Relaxed surfaces of PdZn15Te15 (Pmn21)

Miller indices refer to the conventional cell with roughly a = 13.0 Å, b = 21.9 Å, c = 6.2 Å. A slab's termination, or an adsorbate's site, needn't be the most stable one. Unless it was free, the lattice is the bulk crystal's, which may come from another functional.

A (010) slab with O added as an adsorbate (OPd2Te30Zn30), relaxed in r2SCAN with the first 49 atoms held:
63
Lattice="6.1389 0 0 0 13.0205 0 0 0 33.8615" pbc="T T F"
Te 2.909 0 5.66
Te 3.03 4.367 5.751
Te 3.03 8.654 5.751
Zn 4.24 2.217 6.43
Zn 4.24 10.803 6.43
Zn 4.268 6.51 6.505
Pd 5.308 0 6.892
Zn 1.639 0 7.975
Zn 1.686 4.372 8.005
Zn 1.686 8.648 8.005
Te 0.104 2.237 8.23
Te 0.104 6.51 8.168
Te 0.104 10.784 8.23
Te 3.115 0 10.224
Zn 4.644 2.169 10.345
Te 3.127 4.351 10.264
Zn 4.674 6.51 10.333
Te 3.127 8.67 10.264
Zn 4.644 10.851 10.345
Zn 1.597 0 12.401
Zn 1.589 4.341 12.424
Zn 1.589 8.68 12.424
Te 0.063 2.169 12.474
Te 0.065 6.51 12.476
Te 0.063 10.852 12.474
Te 3.127 0 14.58
Zn 4.657 2.167 14.625
Te 3.13 4.339 14.586
Zn 4.653 6.51 14.629
Te 3.13 8.682 14.586
Zn 4.657 10.853 14.625
Zn 1.584 0 16.733
Zn 1.588 4.343 16.736
Zn 1.588 8.678 16.736
Te 0.06 2.172 16.775
Te 0.057 6.51 16.781
Te 0.06 10.849 16.775
Te 3.134 0 18.886
Zn 4.658 2.169 18.937
Te 3.132 4.342 18.888
Te 3.132 8.679 18.888
Zn 4.658 10.851 18.937
Zn 4.667 6.51 18.961
Zn 1.604 0 21.028
Zn 1.575 4.341 21.017
Zn 1.575 8.68 21.017
Te 0.058 2.16 21.098
Te 0.046 6.51 21.138
Te 0.058 10.861 21.098
Te 3.168 0.002 23.191
Te 3.241 4.316 23.162
Te 3.035 8.745 23.169
Zn 4.648 6.625 23.286
Zn 4.773 2.136 23.367
Zn 4.716 10.861 23.367
Pd 2.441 6.47 24.795
O 5.578 7.384 24.799
Zn 0.998 8.652 24.845
Zn 1.187 12.933 24.853
Zn 1.337 4.21 25.015
Te 0.014 2.094 25.598
Te 6.039 10.844 25.627
Te 0.292 6.323 26.301

A (010) slab with O added as an adsorbate (OPd2Te30Zn30), relaxed in r2SCAN with the first 49 atoms held:
63
Lattice="6.1389 0 0 0 13.0205 0 0 0 33.8615" pbc="T T F"
Te 2.909 0 5.66
Te 3.03 4.367 5.751
Te 3.03 8.654 5.751
Zn 4.24 2.217 6.43
Zn 4.24 10.803 6.43
Zn 4.268 6.51 6.505
Pd 5.308 0 6.892
Zn 1.639 0 7.975
Zn 1.686 4.372 8.005
Zn 1.686 8.648 8.005
Te 0.104 2.237 8.23
Te 0.104 6.51 8.168
Te 0.104 10.784 8.23
Te 3.115 0 10.224
Zn 4.644 2.169 10.345
Te 3.127 4.351 10.264
Zn 4.674 6.51 10.333
Te 3.127 8.67 10.264
Zn 4.644 10.851 10.345
Zn 1.597 0 12.401
Zn 1.589 4.341 12.424
Zn 1.589 8.68 12.424
Te 0.063 2.169 12.474
Te 0.065 6.51 12.476
Te 0.063 10.852 12.474
Te 3.127 0 14.58
Zn 4.657 2.167 14.625
Te 3.13 4.339 14.586
Zn 4.653 6.51 14.629
Te 3.13 8.682 14.586
Zn 4.657 10.853 14.625
Zn 1.584 0 16.733
Zn 1.588 4.343 16.736
Zn 1.588 8.678 16.736
Te 0.06 2.172 16.775
Te 0.057 6.51 16.781
Te 0.06 10.849 16.775
Te 3.134 0 18.886
Zn 4.658 2.169 18.937
Te 3.132 4.342 18.888
Te 3.132 8.679 18.888
Zn 4.658 10.851 18.937
Zn 4.667 6.51 18.961
Zn 1.604 0 21.028
Zn 1.575 4.341 21.017
Zn 1.575 8.68 21.017
Te 0.058 2.16 21.098
Te 0.046 6.51 21.138
Te 0.058 10.861 21.098
Te 3.15 4.294 23.14
Te 3.144 0.036 23.19
Te 3.163 8.821 23.16
Zn 4.718 2.176 23.306
Zn 4.695 6.499 23.305
Zn 4.751 10.941 23.373
Zn 1.168 0.083 24.854
Pd 2.699 7.052 24.904
Zn 1.024 8.851 25.018
Zn 1.402 4.141 25.066
Te 6.015 2.184 25.596
Te 5.636 6.765 25.728
Te 6.019 11.035 25.655
O 1.285 5.769 25.993

A (010) slab with O added as an adsorbate (OPd2Te30Zn30), relaxed in r2SCAN with the first 49 atoms held:
63
Lattice="6.1389 0 0 0 13.0205 0 0 0 33.8615" pbc="T T F"
Te 2.909 0 5.66
Te 3.03 4.367 5.751
Te 3.03 8.654 5.751
Zn 4.24 2.217 6.43
Zn 4.24 10.803 6.43
Zn 4.268 6.51 6.505
Pd 5.308 0 6.892
Zn 1.639 0 7.975
Zn 1.686 4.372 8.005
Zn 1.686 8.648 8.005
Te 0.104 2.237 8.23
Te 0.104 6.51 8.168
Te 0.104 10.784 8.23
Te 3.115 0 10.224
Zn 4.644 2.169 10.345
Te 3.127 4.351 10.264
Zn 4.674 6.51 10.333
Te 3.127 8.67 10.264
Zn 4.644 10.851 10.345
Zn 1.597 0 12.401
Zn 1.589 4.341 12.424
Zn 1.589 8.68 12.424
Te 0.063 2.169 12.474
Te 0.065 6.51 12.476
Te 0.063 10.852 12.474
Te 3.127 0 14.58
Zn 4.657 2.167 14.625
Te 3.13 4.339 14.586
Zn 4.653 6.51 14.629
Te 3.13 8.682 14.586
Zn 4.657 10.853 14.625
Zn 1.584 0 16.733
Zn 1.588 4.343 16.736
Zn 1.588 8.678 16.736
Te 0.06 2.172 16.775
Te 0.057 6.51 16.781
Te 0.06 10.849 16.775
Te 3.134 0 18.886
Zn 4.658 2.169 18.937
Te 3.132 4.342 18.888
Te 3.132 8.679 18.888
Zn 4.658 10.851 18.937
Zn 4.667 6.51 18.961
Zn 1.604 0 21.028
Zn 1.575 4.341 21.017
Zn 1.575 8.68 21.017
Te 0.058 2.16 21.098
Te 0.046 6.51 21.138
Te 0.058 10.861 21.098
Te 3.167 0.072 23.188
Te 3.124 4.311 23.155
Te 3.115 8.719 23.192
Zn 4.77 2.258 23.34
Zn 4.724 6.436 23.334
Zn 4.695 10.92 23.352
Zn 1.183 0.121 24.842
Zn 1.064 8.922 24.965
Pd 2.54 6.848 25.096
Zn 1.598 4.139 25.444
Te 6.074 2.225 25.627
Te 6.034 6.652 25.593
Te 6.02 11.05 25.614
O 2.542 5.41 26.385

A (010) slab with O added as an adsorbate (OPd2Te30Zn30), relaxed in r2SCAN with the first 49 atoms held:
63
Lattice="6.1389 0 0 0 13.0205 0 0 0 33.8615" pbc="T T F"
Te 2.909 0 5.66
Te 3.03 4.367 5.751
Te 3.03 8.654 5.751
Zn 4.24 2.217 6.43
Zn 4.24 10.803 6.43
Zn 4.268 6.51 6.505
Pd 5.308 0 6.892
Zn 1.639 0 7.975
Zn 1.686 4.372 8.005
Zn 1.686 8.648 8.005
Te 0.104 2.237 8.23
Te 0.104 6.51 8.168
Te 0.104 10.784 8.23
Te 3.115 0 10.224
Zn 4.644 2.169 10.345
Te 3.127 4.351 10.264
Zn 4.674 6.51 10.333
Te 3.127 8.67 10.264
Zn 4.644 10.851 10.345
Zn 1.597 0 12.401
Zn 1.589 4.341 12.424
Zn 1.589 8.68 12.424
Te 0.063 2.169 12.474
Te 0.065 6.51 12.476
Te 0.063 10.852 12.474
Te 3.127 0 14.58
Zn 4.657 2.167 14.625
Te 3.13 4.339 14.586
Zn 4.653 6.51 14.629
Te 3.13 8.682 14.586
Zn 4.657 10.853 14.625
Zn 1.584 0 16.733
Zn 1.588 4.343 16.736
Zn 1.588 8.678 16.736
Te 0.06 2.172 16.775
Te 0.057 6.51 16.781
Te 0.06 10.849 16.775
Te 3.134 0 18.886
Zn 4.658 2.169 18.937
Te 3.132 4.342 18.888
Te 3.132 8.679 18.888
Zn 4.658 10.851 18.937
Zn 4.667 6.51 18.961
Zn 1.604 0 21.028
Zn 1.575 4.341 21.017
Zn 1.575 8.68 21.017
Te 0.058 2.16 21.098
Te 0.046 6.51 21.138
Te 0.058 10.861 21.098
Te 3.231 4.209 23.125
Te 3.229 8.806 23.127
Zn 4.721 6.507 23.4
Te 2.957 13.018 23.359
O 5.977 0 23.493
Zn 5.097 1.731 23.53
Zn 5.102 11.29 23.529
Pd 2.172 6.506 24.165
Zn 1.309 4.208 24.894
Zn 1.307 8.802 24.898
Zn 0.935 -0.001 25.086
Te 6.122 6.505 25.636
Te 6.107 2.349 25.933
Te 6.11 10.666 25.932

A (010) slab with S added as an adsorbate (Pd2STe30Zn30), relaxed in r2SCAN with the first 49 atoms held:
63
Lattice="6.1389 0 0 0 13.0205 0 0 0 33.8615" pbc="T T F"
Te 2.909 0 5.66
Te 3.03 4.367 5.751
Te 3.03 8.654 5.751
Zn 4.24 2.217 6.43
Zn 4.24 10.803 6.43
Zn 4.268 6.51 6.505
Pd 5.308 0 6.892
Zn 1.639 0 7.975
Zn 1.686 4.372 8.005
Zn 1.686 8.648 8.005
Te 0.104 2.237 8.23
Te 0.104 6.51 8.168
Te 0.104 10.784 8.23
Te 3.115 0 10.224
Zn 4.644 2.169 10.345
Te 3.127 4.351 10.264
Zn 4.674 6.51 10.333
Te 3.127 8.67 10.264
Zn 4.644 10.851 10.345
Zn 1.597 0 12.401
Zn 1.589 4.341 12.424
Zn 1.589 8.68 12.424
Te 0.063 2.169 12.474
Te 0.065 6.51 12.476
Te 0.063 10.852 12.474
Te 3.127 0 14.58
Zn 4.657 2.167 14.625
Te 3.13 4.339 14.586
Zn 4.653 6.51 14.629
Te 3.13 8.682 14.586
Zn 4.657 10.853 14.625
Zn 1.584 0 16.733
Zn 1.588 4.343 16.736
Zn 1.588 8.678 16.736
Te 0.06 2.172 16.775
Te 0.057 6.51 16.781
Te 0.06 10.849 16.775
Te 3.134 0 18.886
Zn 4.658 2.169 18.937
Te 3.132 4.342 18.888
Te 3.132 8.679 18.888
Zn 4.658 10.851 18.937
Zn 4.667 6.51 18.961
Zn 1.604 0 21.028
Zn 1.575 4.341 21.017
Zn 1.575 8.68 21.017
Te 0.058 2.16 21.098
Te 0.046 6.51 21.138
Te 0.058 10.861 21.098
Te 3.126 4.232 23.183
Te 3.147 8.711 23.161
Te 3.152 12.986 23.191
Zn 4.593 6.507 23.263
Zn 4.728 10.842 23.311
Zn 4.733 2.114 23.361
Zn 1.164 12.966 24.85
Zn 1.053 4.247 25.05
Zn 1.495 8.803 25.165
S 5.463 5.861 25.341
Pd 3.099 5.602 25.491
Te 6.026 2.027 25.633
Te 6.071 10.809 25.569
Te 1.262 6.803 26.797

A (010) slab with S added as an adsorbate (Pd2STe30Zn30), relaxed in r2SCAN with the first 49 atoms held:
63
Lattice="6.1389 0 0 0 13.0205 0 0 0 33.8615" pbc="T T F"
Te 2.909 0 5.66
Te 3.03 4.367 5.751
Te 3.03 8.654 5.751
Zn 4.24 2.217 6.43
Zn 4.24 10.803 6.43
Zn 4.268 6.51 6.505
Pd 5.308 0 6.892
Zn 1.639 0 7.975
Zn 1.686 4.372 8.005
Zn 1.686 8.648 8.005
Te 0.104 2.237 8.23
Te 0.104 6.51 8.168
Te 0.104 10.784 8.23
Te 3.115 0 10.224
Zn 4.644 2.169 10.345
Te 3.127 4.351 10.264
Zn 4.674 6.51 10.333
Te 3.127 8.67 10.264
Zn 4.644 10.851 10.345
Zn 1.597 0 12.401
Zn 1.589 4.341 12.424
Zn 1.589 8.68 12.424
Te 0.063 2.169 12.474
Te 0.065 6.51 12.476
Te 0.063 10.852 12.474
Te 3.127 0 14.58
Zn 4.657 2.167 14.625
Te 3.13 4.339 14.586
Zn 4.653 6.51 14.629
Te 3.13 8.682 14.586
Zn 4.657 10.853 14.625
Zn 1.584 0 16.733
Zn 1.588 4.343 16.736
Zn 1.588 8.678 16.736
Te 0.06 2.172 16.775
Te 0.057 6.51 16.781
Te 0.06 10.849 16.775
Te 3.134 0 18.886
Zn 4.658 2.169 18.937
Te 3.132 4.342 18.888
Te 3.132 8.679 18.888
Zn 4.658 10.851 18.937
Zn 4.667 6.51 18.961
Zn 1.604 0 21.028
Zn 1.575 4.341 21.017
Zn 1.575 8.68 21.017
Te 0.058 2.16 21.098
Te 0.046 6.51 21.138
Te 0.058 10.861 21.098
Te 3.14 4.292 23.137
Te 3.151 0.049 23.188
Te 3.149 8.808 23.163
Zn 4.737 2.193 23.311
Zn 4.671 6.467 23.306
Zn 4.736 10.936 23.366
Zn 1.169 0.122 24.846
Pd 2.775 7.152 25.107
Zn 0.995 8.856 25.095
Zn 1.554 4.199 25.218
Te 6.057 2.249 25.575
Te 6.011 11.071 25.644
Te 5.493 6.84 25.81
S 1.712 5.861 26.717

A (010) slab with S added as an adsorbate (Pd2STe30Zn30), relaxed in r2SCAN with the first 49 atoms held:
63
Lattice="6.1389 0 0 0 13.0205 0 0 0 33.8615" pbc="T T F"
Te 2.909 0 5.66
Te 3.03 4.367 5.751
Te 3.03 8.654 5.751
Zn 4.24 2.217 6.43
Zn 4.24 10.803 6.43
Zn 4.268 6.51 6.505
Pd 5.308 0 6.892
Zn 1.639 0 7.975
Zn 1.686 4.372 8.005
Zn 1.686 8.648 8.005
Te 0.104 2.237 8.23
Te 0.104 6.51 8.168
Te 0.104 10.784 8.23
Te 3.115 0 10.224
Zn 4.644 2.169 10.345
Te 3.127 4.351 10.264
Zn 4.674 6.51 10.333
Te 3.127 8.67 10.264
Zn 4.644 10.851 10.345
Zn 1.597 0 12.401
Zn 1.589 4.341 12.424
Zn 1.589 8.68 12.424
Te 0.063 2.169 12.474
Te 0.065 6.51 12.476
Te 0.063 10.852 12.474
Te 3.127 0 14.58
Zn 4.657 2.167 14.625
Te 3.13 4.339 14.586
Zn 4.653 6.51 14.629
Te 3.13 8.682 14.586
Zn 4.657 10.853 14.625
Zn 1.584 0 16.733
Zn 1.588 4.343 16.736
Zn 1.588 8.678 16.736
Te 0.06 2.172 16.775
Te 0.057 6.51 16.781
Te 0.06 10.849 16.775
Te 3.134 0 18.886
Zn 4.658 2.169 18.937
Te 3.132 4.342 18.888
Te 3.132 8.679 18.888
Zn 4.658 10.851 18.937
Zn 4.667 6.51 18.961
Zn 1.604 0 21.028
Zn 1.575 4.341 21.017
Zn 1.575 8.68 21.017
Te 0.058 2.16 21.098
Te 0.046 6.51 21.138
Te 0.058 10.861 21.098
Zn 4.43 6.508 23.105
Te 3.182 0 23.209
Te 3.091 4.272 23.181
Te 3.094 8.747 23.181
Zn 4.758 2.172 23.362
Zn 4.76 10.85 23.364
Zn 1.195 0.002 24.887
Zn 1.356 4.307 25.165
Zn 1.362 8.719 25.167
Te 5.826 6.517 25.378
Te 6.112 2.166 25.623
Te 6.114 10.858 25.624
Pd 2.141 6.511 26.18
S 4.203 6.518 27.147
